Relaxed surfaces of NbB2 (P6/mmm)

Miller indices refer to the conventional cell with roughly a = 3.1 Å, c = 3.3 Å. A slab's termination, or an adsorbate's site, needn't be the most stable one. Unless it was free, the lattice is the bulk crystal's, which may come from another functional.

A (10-11) slab with OH added as an adsorbate (B24HNb12O), relaxed in RPBE with the first 18 atoms held:
38
Lattice="4.6857 4.2989 0 -4.6857 4.2989 0 0 0 21.7882" pbc="T T F"
B -3.124 5.108 6.207
B 0 5.108 6.207
B 3.124 5.108 6.207
B 0 0.192 6.571
Nb 0 2.646 6.591
B -1.562 4.491 6.571
B 1.562 4.491 6.571
Nb -1.562 6.945 6.591
Nb 1.562 6.945 6.591
B -1.562 3.366 8.238
B 1.562 3.366 8.238
B 0 7.665 8.238
Nb -3.124 5.216 8.608
Nb 0 5.216 8.608
Nb 3.124 5.216 8.608
B 0 2.774 8.93
B -1.562 7.073 8.93
B 1.562 7.073 8.93
B 0 1.615 10.356
B -1.562 5.914 10.355
B 1.562 5.921 10.354
Nb -1.557 3.473 10.677
Nb 1.562 3.469 10.704
Nb -0.005 7.772 10.677
B -3.124 5.332 11.047
B 0.011 5.32 11.05
B 3.113 5.32 11.05
B -0.015 4.249 12.613
B 3.138 4.249 12.615
Nb -0.015 1.75 12.691
B -3.124 4.209 12.662
Nb -1.546 6.048 12.69
Nb 1.562 6.095 12.698
B -1.554 3.61 13.086
B -0.008 7.909 13.086
B 1.561 3.734 13.189
O 1.562 2.674 14.289
H 1.552 3.019 15.2

A (10-11) slab with OH added as an adsorbate (B24HNb12O), relaxed in RPBE with the first 18 atoms held:
38
Lattice="4.6857 4.2989 0 -4.6857 4.2989 0 0 0 21.7882" pbc="T T F"
B -3.124 5.108 6.207
B 0 5.108 6.207
B 3.124 5.108 6.207
B 0 0.192 6.571
Nb 0 2.646 6.591
B -1.562 4.491 6.571
B 1.562 4.491 6.571
Nb -1.562 6.945 6.591
Nb 1.562 6.945 6.591
B -1.562 3.366 8.238
B 1.562 3.366 8.238
B 0 7.665 8.238
Nb -3.124 5.216 8.608
Nb 0 5.216 8.608
Nb 3.124 5.216 8.608
B 0 2.774 8.93
B -1.562 7.073 8.93
B 1.562 7.073 8.93
B -1.56 5.911 10.345
B 1.561 5.909 10.345
B 0 1.614 10.364
Nb -1.568 3.471 10.681
Nb 1.566 3.469 10.679
Nb 0.002 7.76 10.685
B -3.122 5.33 11.046
B -0.001 5.342 11.046
B 3.122 5.329 11.049
B -3.099 4.173 12.523
B 3.099 4.173 12.543
Nb -0.003 1.759 12.726
Nb -1.55 6.038 12.687
Nb 1.546 6.038 12.689
B -0.002 4.196 12.822
B -1.576 3.574 13.089
B 1.57 3.571 13.082
B -0.006 7.984 13.316
O -0.02 0.151 14.62
H -3.816 4.414 15.019

A (10-11) slab with OH added as an adsorbate (B24HNb12O), relaxed in RPBE with the first 18 atoms held:
38
Lattice="4.6857 4.2989 0 -4.6857 4.2989 0 0 0 21.7882" pbc="T T F"
B -3.124 5.108 6.207
B 0 5.108 6.207
B 3.124 5.108 6.207
B 0 0.192 6.571
Nb 0 2.646 6.591
B -1.562 4.491 6.571
B 1.562 4.491 6.571
Nb -1.562 6.945 6.591
Nb 1.562 6.945 6.591
B -1.562 3.366 8.238
B 1.562 3.366 8.238
B 0 7.665 8.238
Nb -3.124 5.216 8.608
Nb 0 5.216 8.608
Nb 3.124 5.216 8.608
B 0 2.774 8.93
B -1.562 7.073 8.93
B 1.562 7.073 8.93
B 0 1.621 10.382
B -1.564 5.908 10.353
B 1.564 5.908 10.353
Nb -1.565 3.473 10.678
Nb 1.568 3.475 10.675
Nb 0.001 7.768 10.664
B 0 5.32 11.046
B -3.142 5.336 11.069
B 3.14 5.335 11.065
B -3.13 4.185 12.668
B 0 4.199 12.745
B 3.13 4.184 12.653
Nb -1.563 6.043 12.69
Nb 1.562 6.042 12.69
Nb -0.001 1.748 12.961
B 0 7.839 13.042
B -1.575 3.604 13.072
B 1.577 3.605 13.067
O -0.017 1.628 14.936
H 0.096 0.771 15.374
